Relaxed structures from a DFT study of the Σ43 (335)[1-10] symmetric tilt grain boundary in bcc W

They can include metastable forms and reference structures, such as a clean host or a free molecule. Learned potentials proposed many of the starting structures, and made any amorphous part.

One form of the boundary (W106), relaxed in r2SCAN:
106
Lattice="4.4816 0 0 2.2408 14.694 0 0 0 25.9968" pbc="T T T"
W 3.361 0.018 0.175
W 3.361 2.703 0.538
W 3.361 5.431 0.733
W 3.361 8.179 0.81
W 3.361 10.932 0.927
W 3.361 13.717 1.326
W 1.12 1.692 1.776
W 1.12 4.392 1.997
W 1.12 7.139 2.072
W 5.602 9.87 2.136
W 5.602 12.627 2.371
W 3.361 0.734 3.011
W 3.361 3.433 3.261
W 3.361 6.177 3.326
W 3.361 8.906 3.37
W 3.361 11.611 3.438
W 3.361 14.302 4.127
W 1.12 2.302 4.661
W 1.12 5.027 4.718
W 5.602 7.744 4.732
W 5.602 10.404 4.748
W 5.602 13.072 4.87
W 3.361 11.319 6.008
W 3.361 3.191 6.11
W 3.361 5.898 6.075
W 3.361 8.613 6.057
W 3.361 0.546 6.301
W 5.602 12.266 7.215
W 1.12 6.868 7.346
W 5.602 9.57 7.297
W 1.12 4.139 7.411
W 1.12 1.421 7.574
W 3.361 13.449 8.073
W 3.361 10.615 8.523
W 3.361 7.873 8.62
W 3.361 5.143 8.696
W 3.361 2.421 8.869
W 5.602 14.433 9.218
W 5.602 11.658 9.7
W 5.602 8.896 9.874
W 1.12 6.155 9.954
W 1.12 3.411 10.089
W 1.12 0.712 10.409
W 3.361 12.701 10.814
W 3.361 9.942 11.102
W 3.361 7.191 11.215
W 3.361 4.442 11.327
W 3.361 1.705 11.591
W 5.602 13.698 11.984
W 5.602 10.976 12.327
W 5.602 8.234 12.476
W 1.12 5.477 12.561
W 1.12 2.72 12.767
W 3.361 14.676 13.174
W 3.361 11.991 13.536
W 3.361 9.263 13.732
W 3.361 6.515 13.809
W 3.361 3.762 13.925
W 3.361 0.977 14.324
W 5.602 13.002 14.774
W 5.602 10.302 14.996
W 1.12 4.824 15.135
W 5.602 7.555 15.07
W 1.12 2.067 15.369
W 3.361 13.96 16.009
W 3.361 8.517 16.324
W 3.361 11.261 16.259
W 3.361 3.083 16.436
W 3.361 5.788 16.369
W 3.361 0.392 17.125
W 1.12 4.29 17.746
W 1.12 6.95 17.73
W 5.602 9.667 17.716
W 5.602 12.392 17.659
W 1.12 1.622 17.869
W 3.361 3.375 19.007
W 3.361 6.081 19.056
W 3.361 8.796 19.074
W 3.361 11.503 19.108
W 3.361 14.148 19.299
W 1.12 2.428 20.213
W 1.12 5.124 20.296
W 5.602 7.826 20.344
W 5.602 10.555 20.409
W 5.602 13.273 20.572
W 3.361 1.245 21.072
W 3.361 4.079 21.522
W 3.361 6.821 21.619
W 3.361 9.551 21.695
W 3.361 12.273 21.867
W 1.12 0.261 22.217
W 1.12 3.036 22.698
W 1.12 5.798 22.872
W 5.602 8.539 22.953
W 5.602 11.283 23.088
W 5.602 13.982 23.408
W 3.361 1.993 23.813
W 3.361 4.752 24.1
W 3.361 7.503 24.213
W 3.361 10.252 24.325
W 3.361 12.989 24.589
W 1.12 0.996 24.982
W 1.12 3.718 25.326
W 1.12 6.46 25.474
W 5.602 9.217 25.559
W 5.602 11.974 25.765

One form of the boundary (W106), relaxed in r2SCAN:
106
Lattice="4.4816 0 0 2.2408 14.694 0 0 0 25.9966" pbc="T T T"
W 3.361 3.718 0.054
W 3.361 6.461 0.203
W 3.361 9.218 0.288
W 3.361 11.975 0.494
W 1.12 0.019 0.901
W 1.12 2.703 1.263
W 1.12 5.432 1.459
W 5.602 8.179 1.536
W 5.602 10.932 1.652
W 5.602 13.718 2.051
W 3.361 1.693 2.501
W 3.361 4.392 2.723
W 3.361 7.14 2.797
W 3.361 9.871 2.861
W 3.361 12.628 3.096
W 1.12 0.734 3.736
W 1.12 3.434 3.986
W 1.12 6.178 4.051
W 5.602 8.906 4.095
W 5.602 11.612 4.163
W 5.602 14.302 4.852
W 3.361 2.302 5.386
W 3.361 5.027 5.443
W 3.361 7.744 5.457
W 3.361 10.403 5.473
W 3.361 13.072 5.596
W 5.602 11.319 6.733
W 1.12 3.19 6.835
W 1.12 5.897 6.8
W 5.602 8.612 6.782
W 1.12 0.546 7.026
W 3.361 12.266 7.94
W 3.361 9.57 8.023
W 3.361 4.139 8.136
W 3.361 6.867 8.071
W 3.361 1.42 8.299
W 5.602 13.449 8.799
W 5.602 10.614 9.248
W 5.602 7.872 9.345
W 1.12 5.143 9.421
W 1.12 2.421 9.594
W 3.361 14.432 9.943
W 3.361 11.657 10.425
W 3.361 8.896 10.599
W 3.361 6.154 10.679
W 3.361 3.41 10.815
W 3.361 0.712 11.135
W 5.602 12.7 11.54
W 5.602 9.942 11.827
W 1.12 7.191 11.94
W 1.12 4.442 12.052
W 1.12 1.704 12.316
W 3.361 13.698 12.709
W 3.361 10.976 13.053
W 3.361 8.233 13.201
W 3.361 5.476 13.286
W 3.361 2.719 13.492
W 5.602 14.675 13.899
W 5.602 11.991 14.261
W 1.12 6.514 14.534
W 5.602 9.262 14.457
W 1.12 3.762 14.651
W 1.12 0.976 15.05
W 3.361 13.001 15.5
W 3.361 10.302 15.721
W 3.361 7.554 15.795
W 3.361 4.823 15.86
W 3.361 2.066 16.094
W 5.602 13.96 16.735
W 5.602 8.516 17.049
W 5.602 11.26 16.985
W 1.12 5.788 17.094
W 1.12 3.082 17.161
W 1.12 0.392 17.85
W 3.361 9.667 18.441
W 3.361 12.392 18.385
W 3.361 4.291 18.471
W 3.361 6.95 18.456
W 3.361 1.622 18.594
W 1.12 3.375 19.732
W 1.12 6.082 19.781
W 5.602 8.797 19.799
W 5.602 11.504 19.833
W 5.602 14.148 20.024
W 3.361 2.428 20.938
W 3.361 5.124 21.021
W 3.361 7.827 21.069
W 3.361 10.555 21.134
W 3.361 13.274 21.297
W 1.12 1.245 21.797
W 1.12 4.08 22.247
W 1.12 6.822 22.344
W 5.602 9.551 22.42
W 5.602 12.273 22.592
W 3.361 0.262 22.942
W 3.361 3.037 23.423
W 3.361 5.798 23.597
W 3.361 8.54 23.678
W 3.361 11.284 23.813
W 3.361 13.982 24.133
W 1.12 1.994 24.538
W 1.12 4.752 24.825
W 5.602 7.503 24.938
W 5.602 10.252 25.05
W 5.602 12.99 25.315
W 3.361 0.996 25.707

One form of the boundary (W100), relaxed in r2SCAN:
100
Lattice="4.4816 0 0 2.2408 14.694 0 0 0 24.5266" pbc="T T T"
W 3.361 14.371 0.146
W 1.12 2.349 0.299
W 1.12 5.063 0.503
W 5.602 7.893 0.82
W 5.602 10.702 1.189
W 5.602 13.374 1.433
W 3.361 1.354 1.576
W 3.361 4.052 1.715
W 3.361 6.816 1.905
W 3.361 9.679 2.339
W 3.361 12.359 2.722
W 1.12 0.34 2.885
W 1.12 3.038 2.967
W 1.12 5.755 3.08
W 5.602 8.55 3.348
W 5.602 11.382 3.981
W 3.361 2.107 4.241
W 5.602 14.091 4.179
W 3.361 4.818 4.302
W 3.361 7.528 4.385
W 3.361 10.227 5.091
W 3.361 12.91 5.61
W 1.12 0.911 5.652
W 1.12 3.599 5.66
W 1.12 6.269 5.683
W 5.602 8.974 5.823
W 3.361 7.162 6.926
W 3.361 1.756 7.014
W 3.361 4.446 6.98
W 5.602 13.778 7.051
W 5.602 11.152 7.229
W 5.602 8.119 8.123
W 1.12 5.403 8.217
W 1.12 2.711 8.301
W 1.12 0.021 8.38
W 3.361 12.025 8.511
W 3.361 9.342 8.939
W 3.361 6.44 9.423
W 3.361 3.693 9.57
W 3.361 1.004 9.692
W 5.602 13.026 9.843
W 5.602 10.345 10.092
W 5.602 7.504 10.561
W 1.12 4.7 10.797
W 1.12 1.992 10.967
W 3.361 14.008 11.106
W 3.361 11.338 11.313
W 3.361 8.599 11.601
W 3.361 5.733 11.968
W 3.361 2.995 12.22
W 3.361 0.323 12.41
W 5.602 12.345 12.563
W 5.602 9.631 12.766
W 1.12 6.801 13.083
W 1.12 3.992 13.452
W 1.12 1.32 13.696
W 3.361 13.34 13.84
W 3.361 10.642 13.978
W 3.361 7.878 14.168
W 3.361 5.015 14.602
W 3.361 2.335 14.985
W 5.602 14.354 15.148
W 5.602 11.656 15.23
W 5.602 8.939 15.343
W 1.12 6.144 15.611
W 1.12 3.312 16.244
W 1.12 0.603 16.442
W 3.361 12.587 16.504
W 3.361 7.166 16.648
W 3.361 9.876 16.565
W 3.361 4.467 17.354
W 3.361 1.784 17.873
W 5.602 8.425 17.946
W 5.602 11.095 17.923
W 5.602 13.783 17.915
W 1.12 5.72 18.087
W 3.361 7.532 19.189
W 3.361 10.248 19.243
W 1.12 0.916 19.315
W 3.361 12.938 19.277
W 1.12 3.542 19.493
W 1.12 6.575 20.387
W 5.602 9.291 20.481
W 5.602 11.983 20.564
W 5.602 14.673 20.644
W 3.361 2.668 20.775
W 3.361 5.352 21.202
W 3.361 8.254 21.686
W 3.361 11.001 21.833
W 3.361 13.69 21.955
W 1.12 1.668 22.107
W 1.12 4.349 22.355
W 1.12 7.19 22.825
W 5.602 9.994 23.061
W 5.602 12.702 23.231
W 3.361 0.686 23.37
W 3.361 3.356 23.577
W 3.361 6.095 23.864
W 3.361 8.961 24.232
W 3.361 11.699 24.483

One form of the boundary (W214), relaxed in r2SCAN:
214
Lattice="8.9633 0 0 -2.2408 14.694 0 0 0 26.2416" pbc="T T T"
W 4.482 8.742 0.011
W 0.001 8.76 0.047
W -0.001 11.508 0.309
W 4.483 11.503 0.301
W -0.001 14.24 0.425
W 4.483 14.237 0.423
W 2.242 2.278 0.525
W 6.723 2.271 0.52
W 2.241 4.996 0.793
W 6.722 4.984 0.761
W 2.244 7.733 1.175
W 6.721 7.733 1.168
W 2.245 10.476 1.518
W 6.719 10.476 1.522
W 2.241 13.201 1.693
W 6.723 13.206 1.691
W 0.003 1.238 1.787
W 4.479 1.24 1.786
W 0.009 3.968 1.956
W 4.473 3.966 1.957
W 0.011 6.73 2.318
W 4.471 6.733 2.318
W 0.001 9.459 2.719
W 4.482 9.456 2.712
W 0.002 12.17 2.961
W 4.48 12.167 2.958
W 2.241 0.211 3.054
W 6.722 0.202 3.052
W 2.239 2.947 3.179
W 6.724 2.922 3.161
W 6.722 5.665 3.361
W 2.241 5.736 3.491
W 2.239 8.473 3.904
W 6.723 8.47 3.903
W 2.241 11.162 4.215
W 6.722 11.169 4.2
W 2.239 13.886 4.324
W 6.724 13.885 4.325
W 0.005 1.91 4.396
W 4.476 1.908 4.398
W 4.464 4.651 4.549
W 0.017 4.653 4.55
W 0.028 7.488 5.076
W 4.453 7.488 5.074
W 4.469 10.148 5.502
W 0.011 10.151 5.506
W 0.001 12.878 5.619
W 4.48 12.874 5.618
W 2.241 0.909 5.671
W 6.722 0.891 5.668
W 6.722 3.576 5.732
W 2.24 3.638 5.754
W 6.72 6.271 5.821
W 2.241 6.496 6.206
W 6.721 9.277 6.735
W 2.24 9.166 6.83
W 2.24 11.91 6.904
W 6.722 11.917 6.907
W 2.236 14.621 6.933
W 6.726 14.627 6.934
W 0.005 2.623 6.961
W 4.476 2.625 6.96
W -0.016 5.309 7.031
W 4.497 5.308 7.031
W 6.723 7.066 8.122
W 6.719 1.736 8.281
W 2.242 1.78 8.29
W 6.722 4.398 8.264
W 2.239 4.498 8.286
W 0.02 10.995 8.328
W 4.458 10.984 8.325
W -0.003 13.749 8.291
W 4.484 13.73 8.29
W 0.154 8.282 8.582
W 4.327 8.28 8.586
W 0.01 5.612 9.537
W 4.471 5.611 9.537
W -0.001 2.881 9.629
W 4.48 2.881 9.63
W 0 0.161 9.682
W 4.48 0.16 9.678
W 2.24 12.114 9.721
W 6.722 12.101 9.721
W 2.24 9.36 9.896
W 6.719 9.386 9.907
W 2.241 6.676 10.46
W 6.721 6.593 10.589
W 6.722 3.839 10.847
W 2.24 3.859 10.842
W 2.24 1.127 10.929
W 6.722 1.119 10.933
W 0 13.085 10.989
W 4.481 13.081 10.99
W -0.001 10.356 11.137
W 4.481 10.354 11.143
W 0.016 7.702 11.587
W 4.465 7.703 11.59
W 0.005 4.901 12.029
W 4.475 4.902 12.031
W 0.001 2.158 12.193
W 4.48 2.157 12.192
W 2.24 14.124 12.271
W 6.722 14.12 12.269
W 2.243 11.393 12.399
W 6.72 11.396 12.403
W 2.243 8.701 12.73
W 6.72 8.698 12.718
W 2.24 5.952 13.131
W 6.722 5.934 13.168
W 2.239 3.191 13.422
W 6.723 3.186 13.429
W 2.24 0.457 13.544
W 6.723 0.454 13.545
W 0 12.423 13.64
W 4.481 12.416 13.646
W 0 9.71 13.882
W 4.482 9.698 13.914
W 0.002 6.961 14.289
W 4.479 6.961 14.296
W 0.003 4.218 14.643
W 4.477 4.218 14.639
W -0.001 1.488 14.812
W 4.482 1.493 14.814
W 2.243 13.454 14.906
W 6.72 13.456 14.908
W 2.25 10.728 15.078
W 6.713 10.726 15.076
W 2.252 7.961 15.438
W 6.711 7.964 15.438
W 2.241 5.238 15.833
W 6.722 5.235 15.839
W 2.243 2.527 16.079
W 6.72 2.524 16.081
W 0 14.492 16.172
W 4.482 14.483 16.175
W 4.483 11.747 16.299
W -0.002 11.772 16.281
W 0 9.029 16.482
W 4.482 8.958 16.612
W -0.001 6.224 17.024
W 4.483 6.221 17.025
W 0.001 3.525 17.321
W 4.482 3.532 17.335
W -0.002 0.809 17.446
W 4.484 0.808 17.445
W 2.246 12.786 17.519
W 6.718 12.784 17.517
W 2.259 10.043 17.669
W 6.706 10.041 17.671
W 2.269 7.205 18.194
W 6.695 7.206 18.196
W 2.253 4.546 18.623
W 6.712 4.543 18.627
W 2.243 1.82 18.739
W 6.721 1.816 18.74
W 0.001 13.803 18.789
W 4.482 13.785 18.792
W 0.002 8.423 18.942
W 0 11.118 18.852
W 4.483 11.056 18.875
W 4.482 8.198 19.327
W 0.002 5.417 19.856
W 0 2.777 20.028
W 4.483 2.784 20.025
W 4.483 5.528 19.951
W -0.003 0.067 20.055
W 4.486 0.073 20.054
W 2.247 12.069 20.081
W 6.718 12.071 20.081
W 2.226 9.386 20.151
W 6.739 9.385 20.152
W 0 7.628 21.243
W 6.726 0.945 21.412
W 2.238 0.964 21.41
W 2.265 3.71 21.446
W 6.702 3.699 21.448
W 4.483 10.196 21.407
W 0 10.296 21.385
W 4.48 12.914 21.411
W 0.003 12.958 21.402
W 2.396 6.414 21.707
W 6.568 6.412 21.703
W 2.251 9.083 22.658
W 6.713 9.082 22.658
W 6.723 11.813 22.749
W 0.001 2.593 22.842
W 4.482 2.58 22.841
W 2.242 11.813 22.751
W 2.243 14.534 22.799
W 6.723 14.533 22.803
W 0.003 5.308 23.028
W 4.482 5.334 23.017
W 4.481 8.018 23.581
W 0.001 8.101 23.71
W 4.483 10.835 23.963
W 0 10.855 23.968
W 2.241 1.613 24.111
W 6.723 1.609 24.11
W 0 13.575 24.053
W 4.483 13.567 24.05
W 2.242 4.34 24.263
W 6.723 4.338 24.258
W 2.257 6.991 24.711
W 6.706 6.992 24.708
W 6.717 9.793 25.149
W 2.247 9.792 25.152
W 2.242 12.537 25.313
W 6.721 12.536 25.314
W 0 0.574 25.39
W 4.482 0.57 25.392
W 0.003 3.298 25.524
W 4.479 3.301 25.519
W 0.003 5.996 25.839
W 4.479 5.993 25.851

One form of the boundary (W106), relaxed in r2SCAN:
106
Lattice="4.4816 0 0 2.2408 14.694 0 0 0 26.0667" pbc="T T T"
W 4.482 11.268 0.3
W 4.482 14.007 0.407
W 2.241 2.051 0.481
W 2.241 4.808 0.661
W 2.241 7.606 1.166
W 2.241 10.241 1.571
W 4.482 1.017 1.742
W 2.241 12.974 1.691
W 4.482 3.755 1.83
W 4.482 6.594 2.269
W 4.482 9.235 2.86
W 2.241 0.044 2.984
W 2.241 2.75 3.024
W 4.482 11.989 2.957
W 2.241 5.46 3.124
W 2.241 8.234 4.345
W 4.482 1.767 4.355
W 4.482 4.469 4.355
W 2.241 10.966 4.353
W 2.241 13.737 4.355
W 2.241 5.421 5.585
W 2.241 0.018 5.722
W 2.241 2.72 5.686
W 4.482 11.966 5.75
W 4.482 9.217 5.843
W 4.482 6.571 6.435
W 4.482 3.729 6.879
W 4.482 0.993 6.967
W 2.241 12.953 7.016
W 2.241 10.219 7.134
W 2.241 7.582 7.534
W 2.241 4.783 8.047
W 2.241 2.025 8.229
W 4.482 13.983 8.301
W 4.482 11.245 8.407
W 4.482 8.561 8.714
W 4.482 5.841 9.13
W 4.482 3.068 9.439
W 4.482 0.319 9.565
W 2.241 12.269 9.659
W 2.241 9.554 9.904
W 2.241 6.84 10.288
W 2.241 4.098 10.649
W 2.241 1.363 10.825
W 4.482 13.306 10.916
W 4.482 10.571 11.092
W 4.482 7.83 11.449
W 4.482 5.116 11.834
W 4.482 2.401 12.082
W 2.241 14.35 12.177
W 2.241 11.602 12.302
W 2.241 8.83 12.609
W 2.241 6.11 13.023
W 2.241 3.426 13.333
W 2.241 0.686 13.441
W 4.482 12.643 13.514
W 4.482 9.886 13.694
W 4.482 7.088 14.199
W 4.482 4.453 14.604
W 4.482 1.72 14.724
W 2.241 13.677 14.775
W 2.241 10.939 14.863
W 2.241 8.1 15.302
W 2.241 5.459 15.893
W 2.241 2.705 15.99
W 4.482 14.65 16.017
W 4.482 11.944 16.057
W 4.482 9.234 16.157
W 4.482 0.957 17.389
W 4.482 3.728 17.386
W 4.482 6.46 17.378
W 2.241 10.225 17.388
W 2.241 12.927 17.389
W 4.482 9.273 18.619
W 4.482 11.974 18.719
W 2.241 2.728 18.783
W 4.482 14.676 18.755
W 2.241 5.477 18.877
W 2.241 8.123 19.468
W 2.241 10.965 19.912
W 4.482 1.741 20.049
W 2.241 13.701 20
W 4.482 4.475 20.167
W 4.482 7.112 20.567
W 4.482 9.911 21.08
W 2.241 0.711 21.335
W 4.482 12.669 21.262
W 2.241 3.449 21.44
W 2.241 6.133 21.748
W 2.241 8.853 22.163
W 2.241 11.626 22.472
W 2.241 14.375 22.598
W 4.482 2.425 22.692
W 4.482 5.14 22.937
W 4.482 7.854 23.322
W 4.482 10.596 23.682
W 2.241 1.388 23.949
W 4.482 13.331 23.859
W 2.241 4.123 24.125
W 2.241 6.864 24.483
W 2.241 9.578 24.867
W 2.241 12.293 25.116
W 4.482 0.344 25.21
W 4.482 3.092 25.336
W 4.482 5.864 25.642
W 4.482 8.584 26.057

The cleaved cell (W106, net moment 0.8 μB), relaxed in r2SCAN:
106
Lattice="4.4816 0 0 2.2408 14.694 0 0 0 38.9968" pbc="T T F"
W 3.363 11.198 7.008
W 3.363 8.492 7.159
W 3.363 5.803 7.343
W 3.363 3.063 7.577
W 3.363 0.295 7.819
W 5.603 12.269 8.014
W 5.603 9.566 8.182
W 1.122 6.846 8.364
W 1.122 4.1 8.589
W 1.122 1.36 8.846
W 3.363 13.372 9.035
W 3.363 10.623 9.42
W 3.363 7.903 9.622
W 3.363 5.172 9.809
W 3.363 2.429 10.038
W 5.603 14.368 10.316
W 5.603 11.65 10.599
W 5.603 8.926 10.842
W 1.122 6.191 11.018
W 1.122 3.432 11.234
W 1.122 0.68 11.511
W 3.363 12.663 11.829
W 3.363 9.953 12.1
W 3.363 7.225 12.281
W 3.363 4.466 12.445
W 3.363 1.681 12.712
W 5.603 13.651 13.036
W 5.603 10.961 13.332
W 5.603 8.247 13.497
W 1.122 5.498 13.636
W 1.122 2.716 13.858
W 3.363 14.647 14.241
W 3.363 11.972 14.572
W 3.363 9.271 14.757
W 3.363 6.539 14.863
W 3.363 3.775 14.997
W 3.363 0.961 15.383
W 5.603 12.986 15.81
W 5.603 10.294 16.025
W 5.603 7.562 16.117
W 1.122 4.834 16.197
W 1.122 2.066 16.429
W 3.363 13.948 17.058
W 3.363 11.256 17.307
W 3.363 5.778 17.437
W 3.363 8.519 17.382
W 3.363 3.065 17.501
W 3.363 0.378 18.176
W 5.603 12.388 18.712
W 1.122 4.312 18.806
W 1.122 6.973 18.789
W 5.603 9.677 18.768
W 1.122 1.622 18.92
W 3.363 3.392 20.046
W 3.363 6.112 20.107
W 3.363 8.82 20.139
W 3.363 11.511 20.176
W 3.363 14.16 20.383
W 1.122 2.439 21.255
W 1.122 5.149 21.345
W 5.603 7.855 21.409
W 5.603 10.572 21.482
W 5.603 13.285 21.645
W 3.363 1.267 22.135
W 3.363 4.11 22.563
W 3.363 6.856 22.684
W 3.363 9.572 22.785
W 3.363 12.276 22.956
W 1.122 0.264 23.275
W 1.122 3.056 23.733
W 1.122 5.835 23.918
W 5.603 8.574 24.037
W 5.603 11.291 24.182
W 5.603 13.971 24.467
W 3.363 1.994 24.826
W 3.363 4.785 25.124
W 3.363 7.537 25.29
W 3.363 10.264 25.446
W 3.363 12.964 25.674
W 1.122 0.98 25.997
W 1.122 3.747 26.305
W 1.122 6.516 26.507
W 5.603 9.253 26.666
W 5.603 11.963 26.886
W 5.603 14.682 27.194
W 3.363 2.722 27.501
W 3.363 5.483 27.747
W 3.363 8.227 27.94
W 3.363 10.947 28.136
W 3.363 13.669 28.403
W 1.122 1.709 28.694
W 1.122 4.472 28.951
W 1.122 7.212 29.152
W 5.603 9.931 29.346
W 5.603 12.646 29.572
W 3.363 0.708 29.969
W 3.363 3.399 30.151
W 3.363 6.142 30.381
W 3.363 8.873 30.6
W 3.363 11.585 30.797
W 3.363 14.29 30.982
W 1.122 2.328 31.179
W 1.122 5.109 31.407
W 5.603 7.833 31.628
W 5.603 10.518 31.82
W 5.603 13.217 31.989

The cleaved cell (W106, net moment 1.1 μB), relaxed in r2SCAN with forces of up to 0.11 eV/Å left:
106
Lattice="4.4816 0 0 2.2408 14.694 0 0 0 38.9968" pbc="T T F"
W 3.363 8.519 6.587
W 3.363 5.799 6.735
W 3.363 3.09 6.951
W 3.363 0.355 7.218
W 5.603 12.309 7.45
W 5.603 9.594 7.608
W 1.122 6.872 7.753
W 1.122 4.135 7.953
W 1.122 1.395 8.23
W 3.363 13.371 8.488
W 3.363 10.693 8.642
W 3.363 7.945 8.991
W 3.363 5.206 9.192
W 3.363 2.464 9.428
W 5.603 14.423 9.693
W 5.603 11.698 9.949
W 5.603 8.98 10.179
W 1.122 6.232 10.388
W 1.122 3.475 10.613
W 1.122 0.722 10.895
W 3.363 12.7 11.174
W 3.363 10.005 11.424
W 3.363 7.275 11.635
W 3.363 4.513 11.829
W 3.363 1.728 12.097
W 5.603 13.693 12.411
W 5.603 11.004 12.676
W 5.603 8.296 12.859
W 1.122 5.545 13.008
W 1.122 2.759 13.239
W 3.363 14.687 13.605
W 3.363 12.006 13.922
W 3.363 9.316 14.112
W 3.363 6.586 14.23
W 3.363 3.82 14.377
W 3.363 1.008 14.76
W 5.603 13.028 15.165
W 5.603 10.34 15.381
W 5.603 7.613 15.473
W 1.122 4.88 15.577
W 1.122 2.101 15.81
W 3.363 13.984 16.408
W 3.363 8.589 16.732
W 3.363 11.308 16.656
W 3.363 5.864 16.797
W 3.363 3.134 16.885
W 3.363 0.394 17.546
W 1.122 6.944 18.137
W 5.603 9.657 18.116
W 5.603 12.384 18.067
W 1.122 4.281 18.172
W 1.122 1.608 18.296
W 3.363 3.324 19.445
W 3.363 6.045 19.487
W 3.363 8.754 19.505
W 3.363 11.461 19.534
W 3.363 14.113 19.732
W 1.122 2.392 20.637
W 1.122 5.099 20.718
W 5.603 7.802 20.774
W 5.603 10.52 20.835
W 5.603 13.232 21.003
W 3.363 1.213 21.508
W 3.363 4.057 21.949
W 3.363 6.797 22.057
W 3.363 9.518 22.141
W 3.363 12.22 22.309
W 1.122 0.211 22.639
W 1.122 3.008 23.11
W 1.122 5.785 23.291
W 5.603 8.522 23.398
W 5.603 11.237 23.544
W 5.603 13.92 23.828
W 3.363 1.938 24.207
W 3.363 4.73 24.504
W 3.363 7.487 24.663
W 3.363 10.212 24.809
W 3.363 12.923 25.037
W 1.122 0.931 25.365
W 1.122 3.695 25.684
W 1.122 6.464 25.881
W 5.603 9.194 26.045
W 5.603 11.919 26.238
W 5.603 14.629 26.572
W 3.363 2.665 26.881
W 3.363 5.429 27.13
W 3.363 8.164 27.312
W 3.363 10.884 27.442
W 3.363 13.622 27.762
W 1.122 1.663 28.082
W 1.122 4.421 28.326
W 1.122 7.17 28.533
W 5.603 9.884 28.684
W 5.603 12.602 28.946
W 3.363 0.639 29.331
W 3.363 3.35 29.543
W 3.363 6.092 29.763
W 3.363 8.82 29.974
W 3.363 11.524 30.041
W 3.363 14.26 30.414
W 1.122 2.297 30.572
W 1.122 5.054 30.782
W 5.603 7.827 31.008
W 5.603 10.563 31.32
W 5.603 13.148 31.502
W 3.363 11.937 32.41
